Relaxed structures: Pnma Sb2Se3(100) on Pnma Bi2S3(100)

3 cells of Sb2Se3(100) on 3 of Bi2S3(100), with [010] along [011]; the film is strained by −1.4% and −3.4% in the plane and +2.8% along its normal. The learned potential PET-MAD placed the film on the substrate, for up to three pairs of terminations. DFT then relaxed up to 6 Å on each side of the interface, with the rest of the substrate held and the rest of the film rigid, and the same atoms of each slab alone.

The interface (48 Bi, 72 S, 48 Sb and 72 Se atoms), relaxed in r2SCAN+rVV10:
240
Lattice="3.9862 11.1017 0 -11.9586 0 0 0 0 61.44" pbc="T T F"
S -10.97 2.112 6.718
S -6.983 2.112 6.718
S -2.997 2.112 6.718
Bi -8.978 0.486 7.476
Bi -4.991 0.486 7.476
Bi -1.005 0.486 7.476
S -8.979 5.05 7.676
S -4.992 5.05 7.676
S -1.006 5.05 7.676
S -6.982 9.658 8.697
S -2.996 9.658 8.697
S 0.99 9.658 8.697
Bi -6.985 3.841 8.89
Bi -2.999 3.841 8.89
Bi 0.987 3.841 8.89
Bi -8.975 7.551 9.464
Bi -4.989 7.551 9.464
Bi -1.002 7.551 9.464
S -8.977 1.465 9.82
S -4.99 1.465 9.82
S -1.004 1.465 9.82
S -6.983 6.193 10.646
S -2.997 6.193 10.646
S 0.989 6.193 10.646
Bi -6.982 10.809 11.051
Bi -2.996 10.809 11.051
Bi 0.99 10.809 11.051
S -4.989 9.006 11.696
S -1.002 9.006 11.696
S 2.984 9.006 11.696
S -6.976 3.408 12.51
S -2.99 3.408 12.51
S 0.997 3.408 12.51
Bi -8.969 5.189 13.123
Bi -4.983 5.189 13.123
Bi -0.997 5.189 13.123
S -8.969 0.631 13.56
S -4.983 0.631 13.56
S -0.997 0.631 13.56
S -6.976 6.979 14.391
S -2.99 6.979 14.391
S 0.997 6.979 14.391
Bi -10.962 1.936 14.782
Bi -6.976 1.936 14.782
Bi -2.99 1.936 14.782
Bi -4.983 9.166 15.114
Bi -0.997 9.166 15.114
Bi 2.99 9.166 15.114
S -8.969 4.123 15.505
S -4.983 4.123 15.505
S -0.997 4.123 15.505
S -6.976 10.471 16.337
S -2.99 10.471 16.337
S 0.997 10.471 16.337
Bi -6.976 5.913 16.773
Bi -2.99 5.913 16.773
Bi 0.997 5.913 16.773
S -8.969 7.694 17.387
S -4.983 7.694 17.387
S -0.997 7.694 17.387
S -10.962 2.143 18.199
S -6.976 2.143 18.199
S -2.99 2.143 18.199
Bi -8.969 0.362 18.812
Bi -4.983 0.362 18.812
Bi -0.997 0.362 18.812
S -8.969 4.92 19.249
S -4.983 4.92 19.249
S -0.997 4.92 19.249
S -6.976 9.674 20.081
S -2.99 9.674 20.081
S 0.997 9.674 20.081
Bi -6.976 3.615 20.472
Bi -2.99 3.615 20.472
Bi 0.997 3.615 20.472
Bi -8.969 7.487 20.803
Bi -4.983 7.487 20.803
Bi -0.997 7.487 20.803
S -8.969 1.428 21.195
S -4.983 1.428 21.195
S -0.997 1.428 21.195
S -6.976 6.182 22.026
S -2.99 6.182 22.026
S 0.997 6.182 22.026
Bi -6.976 10.739 22.463
Bi -2.99 10.739 22.463
Bi 0.997 10.739 22.463
S -4.983 8.958 23.076
S -0.997 8.958 23.076
S 2.99 8.958 23.076
S 0.987 3.436 23.875
S -6.941 3.45 23.884
S -2.987 3.459 23.888
Bi -8.951 5.246 24.547
Bi -4.983 5.274 24.516
Bi -0.973 5.253 24.517
S -4.957 0.632 24.938
S -8.956 0.697 24.895
S -1.007 0.611 24.962
S -2.958 7.083 25.655
S -7.019 6.984 25.775
S 1.022 6.981 25.791
Bi -10.96 1.986 26.101
Bi -6.972 1.982 26.113
Bi -2.973 2.005 26.111
Bi -5.003 9.339 26.531
Bi -0.963 9.401 26.661
Bi 2.986 9.378 26.774
S -8.953 4.082 26.903
S -4.963 4.142 26.894
S -0.992 4.104 26.89
S -3.015 10.58 27.777
S -6.935 10.59 27.878
Bi -3.017 6.015 27.99
S 0.985 10.639 27.974
Bi 1.03 6.003 28.145
Bi -6.97 5.982 28.153
S -5.003 7.701 28.651
S -0.945 7.652 28.845
S -8.968 7.648 28.926
Se -5.776 1.653 30.663
Se -4.481 5.26 30.814
Se -3.149 9.078 30.908
Se -8.088 4.563 31.54
Se -9.333 0.763 31.616
Sb -3.566 2.898 31.643
Sb -0.871 10.321 31.63
Sb -2.198 6.679 31.811
Se -6.653 8.236 31.753
Sb -7.496 2.247 32.757
Se -2.284 0.37 32.905
Se -0.986 4.108 32.91
Sb -6.255 5.934 32.95
Se 0.266 7.821 32.874
Sb -4.739 9.623 33.007
Sb 0.375 1.54 33.863
Sb 1.657 5.234 33.863
Sb 3.036 8.963 33.866
Se -4.476 3.228 34.045
Se -1.825 10.733 34.015
Se -3.292 6.981 34.127
Se -9.521 2.904 34.954
Se -8.216 6.575 34.991
Se -6.957 10.309 35.055
Sb -3.404 0.791 35.211
Sb -2.08 4.458 35.249
Sb -0.753 8.212 35.25
Se -1 2.043 36.079
Se 0.304 5.747 36.073
Se 1.616 9.38 36.075
Se -6.979 2.017 37.028
Se -5.651 5.718 37.028
Se -4.322 9.419 37.028
Sb -9.326 0.777 37.816
Sb -7.998 4.478 37.816
Sb -6.669 8.178 37.816
Se -3.593 2.91 38.037
Se -2.264 6.61 38.037
Se -0.935 10.311 38.037
Se -10.461 3.245 39.002
Se -9.133 6.946 39.002
Se -7.804 10.646 39.002
Sb -5.542 1.524 39.253
Sb -4.213 5.224 39.253
Sb -2.884 8.925 39.253
Sb -1.283 2.14 39.964
Sb 0.046 5.84 39.964
Sb 1.375 9.541 39.964
Se -8.325 0.423 40.204
Se -6.996 4.124 40.204
Se -5.668 7.824 40.204
Se -3.214 0.754 41.191
Se -1.885 4.455 41.191
Se -0.556 8.155 41.191
Sb -9.471 2.893 41.397
Sb -8.142 6.593 41.397
Sb -6.814 10.294 41.397
Se 0.152 1.652 42.199
Se 1.48 5.352 42.199
Se 2.809 9.053 42.199
Se -5.827 1.652 43.175
Se -4.498 5.352 43.175
Se -3.169 9.053 43.175
Sb -3.484 2.889 43.983
Sb -2.156 6.589 43.983
Sb -0.827 10.29 43.983
Se -9.209 0.747 44.187
Se -7.88 4.447 44.187
Se -6.551 8.148 44.187
Se -2.35 0.418 45.17
Se -1.021 4.118 45.17
Se 0.307 7.819 45.17
Sb -7.263 2.135 45.405
Sb -5.934 5.836 45.405
Sb -4.605 9.536 45.405
Sb 0.44 1.525 46.128
Sb 1.769 5.226 46.128
Sb 3.098 8.927 46.128
Se -4.49 3.241 46.371
Se -3.161 6.942 46.371
Se -1.832 10.642 46.371
Se -9.584 2.911 47.353
Se -8.255 6.612 47.353
Se -6.926 10.312 47.353
Sb -3.351 0.765 47.56
Sb -2.022 4.465 47.56
Sb -0.694 8.166 47.56
Se -1.003 2.014 48.354
Se 0.325 5.715 48.354
Se 1.654 9.415 48.354
Se -6.979 2.017 49.356
Se -5.651 5.718 49.356
Se -4.322 9.419 49.356
Sb -9.36 0.775 50.207
Sb -8.031 4.476 50.207
Sb -6.702 8.176 50.207
Se -3.538 2.889 50.438
Se -2.209 6.59 50.438
Se -0.881 10.29 50.438
Se -10.49 3.27 51.38
Se -9.161 6.971 51.38
Se -7.832 10.672 51.38
Sb -5.597 1.541 51.575
Sb -4.268 5.242 51.575
Sb -2.94 8.943 51.575
Se -8.268 0.393 52.528
Se -6.939 4.093 52.528
Se -5.611 7.794 52.528
Sb -1.493 2.214 52.555
Sb -0.164 5.915 52.555
Sb 1.164 9.615 52.555
Se -3.348 0.795 53.817
Sb -9.534 2.928 53.756
Se -2.019 4.495 53.817
Sb -8.205 6.628 53.756
Se -0.691 8.196 53.817
Sb -6.877 10.329 53.756
Se 0.199 1.637 54.697
Se 1.528 5.338 54.697
Se 2.856 9.038 54.697

The strained slab of Pnma Sb2Se3(100) alone (48 Sb and 72 Se atoms), relaxed in r2SCAN+rVV10:
120
Lattice="3.9862 11.1017 0 -11.9586 0 0 0 0 38.4" pbc="T T F"
Se -5.809 1.627 7.232
Se -4.479 5.328 7.233
Se -3.151 9.028 7.232
Se -9.353 0.79 8.097
Se -8.024 4.492 8.097
Se -6.696 8.192 8.098
Sb -3.586 2.92 8.167
Sb -2.256 6.622 8.166
Sb -0.928 10.321 8.166
Se -2.342 0.392 9.385
Sb -7.5 2.21 9.353
Se -1.013 4.092 9.384
Sb -6.171 5.912 9.353
Se 0.316 7.794 9.384
Sb -4.843 9.612 9.353
Sb 0.354 1.534 10.346
Sb 1.683 5.234 10.347
Sb 3.011 8.935 10.348
Se -4.542 3.265 10.534
Se -3.212 6.965 10.534
Se -1.883 10.666 10.534
Se -9.556 2.881 11.471
Se -8.228 6.582 11.472
Se -6.899 10.283 11.471
Sb -3.413 0.777 11.716
Sb -2.083 4.476 11.716
Sb -0.756 8.177 11.715
Se -1.029 2.012 12.557
Se 0.299 5.713 12.557
Se 1.628 9.414 12.558
Se -6.993 2.01 13.522
Se -5.664 5.71 13.522
Se -4.335 9.411 13.522
Sb -9.34 0.769 14.31
Sb -8.011 4.47 14.31
Sb -6.683 8.17 14.31
Se -3.607 2.902 14.531
Se -2.278 6.603 14.531
Se -0.949 10.303 14.531
Se -10.475 3.238 15.495
Se -9.146 6.938 15.495
Se -7.818 10.639 15.495
Sb -5.556 1.516 15.747
Sb -4.227 5.216 15.747
Sb -2.898 8.917 15.747
Sb -1.296 2.132 16.458
Sb 0.032 5.832 16.458
Sb 1.361 9.533 16.458
Se -8.339 0.415 16.698
Se -7.01 4.116 16.698
Se -5.681 7.816 16.698
Se -3.227 0.746 17.685
Se -1.899 4.447 17.685
Se -0.57 8.148 17.685
Sb -9.485 2.885 17.891
Sb -8.156 6.585 17.891
Sb -6.827 10.286 17.891
Se 0.138 1.644 18.693
Se 1.467 5.345 18.693
Se 2.795 9.045 18.693
Se -5.841 1.644 19.669
Se -4.512 5.345 19.669
Se -3.183 9.045 19.669
Sb -3.498 2.881 20.477
Sb -2.169 6.582 20.477
Sb -0.841 10.282 20.477
Se -9.223 0.739 20.68
Se -7.894 4.439 20.68
Se -6.565 8.14 20.68
Se -2.364 0.41 21.664
Se -1.035 4.111 21.664
Se 0.294 7.811 21.664
Sb -7.277 2.127 21.899
Sb -5.948 5.828 21.899
Sb -4.619 9.528 21.899
Sb 0.426 1.518 22.621
Sb 1.755 5.218 22.621
Sb 3.084 8.919 22.621
Se -4.503 3.234 22.865
Se -3.175 6.934 22.865
Se -1.846 10.635 22.865
Se -9.597 2.903 23.847
Se -8.268 6.604 23.847
Se -6.94 10.305 23.847
Sb -3.365 0.757 24.054
Sb -2.036 4.458 24.054
Sb -0.707 8.158 24.054
Se -1.017 2.006 24.848
Se 0.312 5.707 24.848
Se 1.64 9.407 24.848
Se -6.993 2.01 25.85
Se -5.664 5.71 25.85
Se -4.335 9.411 25.85
Sb -9.373 0.767 26.7
Sb -8.044 4.468 26.7
Sb -6.716 8.168 26.7
Se -3.552 2.881 26.932
Se -2.223 6.582 26.932
Se -0.894 10.283 26.932
Se -10.504 3.263 27.874
Se -9.175 6.963 27.874
Se -7.846 10.664 27.874
Sb -5.611 1.534 28.069
Sb -4.282 5.234 28.069
Sb -2.953 8.935 28.069
Se -8.282 0.385 29.022
Sb -1.507 2.206 29.049
Se -6.953 4.085 29.022
Sb -0.178 5.907 29.049
Se -5.624 7.786 29.022
Sb 1.151 9.607 29.049
Sb -9.548 2.92 30.249
Sb -8.219 6.62 30.249
Sb -6.89 10.321 30.249
Se -3.362 0.787 30.311
Se -2.033 4.488 30.311
Se -0.704 8.188 30.311
Se 0.185 1.629 31.19
Se 1.514 5.33 31.19
Se 2.843 9.03 31.19
